Relaxed structures: P63/mmc Os(10-11) on Pm-3m YbHg(100)

3 cells of Os(10-11) on 3 of YbHg(100), with [2-1-1-3] along [011]; the film is strained by +2.1% and −3.4% in the plane and +0.6% along its normal. The learned potential PET-MAD placed the film on the substrate, for up to three pairs of terminations. DFT then relaxed up to 6 Å on each side of the interface, with the rest of the substrate held and the rest of the film rigid, and the same atoms of each slab alone.

The interface (12 Hg, 36 Os and 12 Yb atoms), relaxed in r2SCAN+rVV10:
60
Lattice="3.6372 3.6372 0 -7.2743 3.6372 0 0 0 40.32" pbc="T T F"
Hg -1.815 1.815 6.951
Hg -5.452 5.452 6.951
Hg -1.815 5.452 6.951
Yb -3.636 3.635 8.836
Yb 0.001 3.635 8.836
Yb -3.636 7.272 8.836
Hg -1.816 1.822 10.729
Hg 1.821 1.822 10.729
Hg -1.816 5.459 10.729
Yb 0 0 12.646
Yb -3.637 3.637 12.646
Yb 0 3.637 12.646
Hg -1.819 1.819 14.465
Hg 1.819 1.819 14.465
Hg -1.819 5.456 14.465
Yb -3.653 3.634 16.37
Yb 0.009 3.641 16.375
Yb 3.624 3.642 16.353
Hg 1.807 1.812 18.199
Hg -1.821 5.411 18.214
Hg -1.838 1.889 18.284
Yb -3.617 7.228 20.015
Yb 0.003 3.717 20.235
Yb -3.743 3.625 20.334
Os -0.666 0.733 22.548
Os -1.855 3.086 22.512
Os -3.056 5.547 22.483
Os -5.368 4.172 22.8
Os -0.495 5.381 22.817
Os 0.75 2.966 22.866
Os -3.435 3.752 24.516
Os -4.621 6.164 24.543
Os -2.229 1.319 24.559
Os 0.368 1.221 24.893
Os -0.851 3.647 24.877
Os -2.055 6.081 24.875
Os -3.808 1.967 26.631
Os 1.046 3.183 26.64
Os -5.019 4.391 26.639
Os -1.225 1.868 26.982
Os -2.437 4.289 26.976
Os -3.647 6.717 26.981
Os 0.673 1.406 28.712
Os -0.539 3.831 28.712
Os -1.752 6.256 28.712
Os -2.809 2.521 29.062
Os 2.04 3.733 29.062
Os -4.022 4.946 29.062
Os -0.916 2.067 30.846
Os -2.128 4.492 30.846
Os -3.341 6.917 30.846
Os 1.657 1.953 31.148
Os -4.405 3.165 31.148
Os 0.445 4.377 31.148
Os -2.453 2.778 32.866
Os 2.396 3.991 32.866
Os -3.666 5.203 32.866
Os 0.108 2.623 33.143
Os -5.953 3.835 33.143
Os -1.104 5.048 33.143

The slab of Pm-3m YbHg(100) alone (12 Hg and 12 Yb atoms), relaxed in r2SCAN+rVV10:
24
Lattice="3.6372 3.6372 0 -7.2743 3.6372 0 0 0 26.88" pbc="T T F"
Hg -1.815 1.815 6.82
Hg -5.452 5.452 6.82
Hg -1.815 5.452 6.82
Yb -3.636 3.635 8.706
Yb 0.001 3.635 8.706
Yb -3.636 7.272 8.706
Hg -1.816 1.822 10.598
Hg 1.821 1.822 10.598
Hg -1.816 5.459 10.598
Yb 0 0 12.516
Yb -3.637 3.637 12.516
Yb 0 3.637 12.516
Hg -1.819 1.819 14.334
Hg 1.819 1.819 14.334
Hg -1.819 5.456 14.334
Yb 0 0 16.204
Yb -3.637 3.637 16.204
Yb 0 3.637 16.204
Hg -1.819 1.818 18.123
Hg 1.818 1.818 18.123
Hg -1.819 5.455 18.123
Yb -3.638 3.637 19.857
Yb -0.001 3.637 19.857
Yb 3.637 3.637 19.857

The strained slab of P63/mmc Os(10-11) alone (36 Os atoms), relaxed in r2SCAN+rVV10:
36
Lattice="3.6372 3.6372 0 -7.2743 3.6372 0 0 0 24" pbc="T T F"
Os -0.643 0.722 6.716
Os -1.856 3.146 6.716
Os -3.068 5.571 6.716
Os 0.716 2.978 6.993
Os -5.346 4.19 6.993
Os -0.496 5.403 6.993
Os -2.224 1.373 8.701
Os -3.436 3.798 8.701
Os -4.648 6.222 8.701
Os 0.356 1.249 9.008
Os -0.856 3.674 9.008
Os -2.068 6.098 9.008
Os -3.814 2.002 10.796
Os 1.036 3.215 10.796
Os -5.026 4.427 10.796
Os -1.231 1.901 11.136
Os -2.443 4.326 11.136
Os -3.656 6.751 11.136
Os 0.668 1.442 12.864
Os -0.545 3.866 12.864
Os -1.757 6.291 12.864
Os -2.815 2.556 13.214
Os 2.035 3.769 13.214
Os -4.027 4.981 13.214
Os -0.921 2.103 14.998
Os -2.134 4.527 14.998
Os -3.346 6.952 14.998
Os 1.652 1.988 15.299
Os -4.41 3.2 15.299
Os 0.44 4.413 15.299
Os -2.458 2.813 17.017
Os 2.391 4.026 17.017
Os -3.671 5.238 17.017
Os 0.103 2.658 17.295
Os -5.959 3.871 17.295
Os -1.109 5.083 17.295

The interface (12 Hg, 36 Os and 12 Yb atoms), relaxed in r2SCAN+rVV10:
60
Lattice="3.6372 3.6372 0 -7.2743 3.6372 0 0 0 40.32" pbc="T T F"
Yb -3.636 3.635 7.269
Yb 0.001 3.635 7.269
Yb -3.636 7.272 7.269
Hg -1.816 1.819 9.091
Hg -5.453 5.457 9.091
Hg -1.816 5.457 9.091
Yb -7.272 3.636 11.064
Yb -3.635 3.636 11.064
Yb 0.002 3.636 11.064
Hg -1.819 1.819 12.992
Hg 1.819 1.819 12.992
Hg -1.819 5.456 12.992
Yb 0 0 14.81
Yb -3.637 3.637 14.81
Yb 0 3.637 14.81
Hg -1.825 1.864 16.696
Hg -5.514 5.389 16.684
Hg -1.789 5.458 16.67
Yb -3.712 7.138 18.462
Yb -0.01 3.716 18.579
Yb -3.603 3.684 18.712
Hg -1.632 1.747 20.133
Hg 1.471 1.661 20.317
Hg -1.824 5.644 20.309
Os -2.946 2.297 22.407
Os 1.951 3.525 22.377
Os -4.059 4.715 22.377
Os -0.337 2.136 22.692
Os -6.381 3.356 22.693
Os -1.522 4.546 22.757
Os 1.606 1.73 24.389
Os -4.468 2.951 24.418
Os 0.394 4.133 24.413
Os -0.668 0.413 24.728
Os -1.887 2.819 24.738
Os -3.095 5.263 24.739
Os 0.006 2.356 26.501
Os -6.057 3.577 26.503
Os -1.209 4.788 26.506
Os -3.474 3.476 26.849
Os 1.373 4.682 26.849
Os -4.688 5.902 26.845
Os -0.364 0.592 28.576
Os -1.576 3.017 28.576
Os -2.788 5.442 28.576
Os 1.004 2.919 28.925
Os -5.058 4.132 28.925
Os -0.209 5.344 28.925
Os -1.953 1.253 30.709
Os -3.165 3.678 30.709
Os -4.378 6.103 30.709
Os 0.621 1.139 31.011
Os -0.592 3.563 31.011
Os -1.804 5.988 31.011
Os -3.49 1.964 32.729
Os 1.36 3.176 32.729
Os -4.702 4.389 32.729
Os -0.928 1.809 33.006
Os -2.141 4.234 33.006
Os -3.353 6.658 33.006

The slab of Pm-3m YbHg(100) alone (12 Hg and 12 Yb atoms), relaxed in r2SCAN+rVV10:
24
Lattice="3.6372 3.6372 0 -7.2743 3.6372 0 0 0 26.88" pbc="T T F"
Yb -3.636 3.635 6.816
Yb 0.001 3.635 6.816
Yb -3.636 7.272 6.816
Hg -1.816 1.819 8.639
Hg -5.453 5.457 8.639
Hg -1.816 5.457 8.639
Yb -7.272 3.636 10.611
Yb -3.635 3.636 10.611
Yb 0.002 3.636 10.611
Hg -1.819 1.819 12.539
Hg 1.819 1.819 12.539
Hg -1.819 5.456 12.539
Yb 0 0 14.358
Yb -3.637 3.637 14.358
Yb 0 3.637 14.358
Hg -1.819 1.819 16.214
Hg 1.818 1.818 16.213
Hg -1.819 5.456 16.214
Yb -3.638 3.636 18.121
Yb -0.002 3.637 18.122
Yb 3.635 3.637 18.119
Hg -1.819 1.817 19.917
Hg 1.817 1.817 19.916
Hg -1.823 5.458 19.917
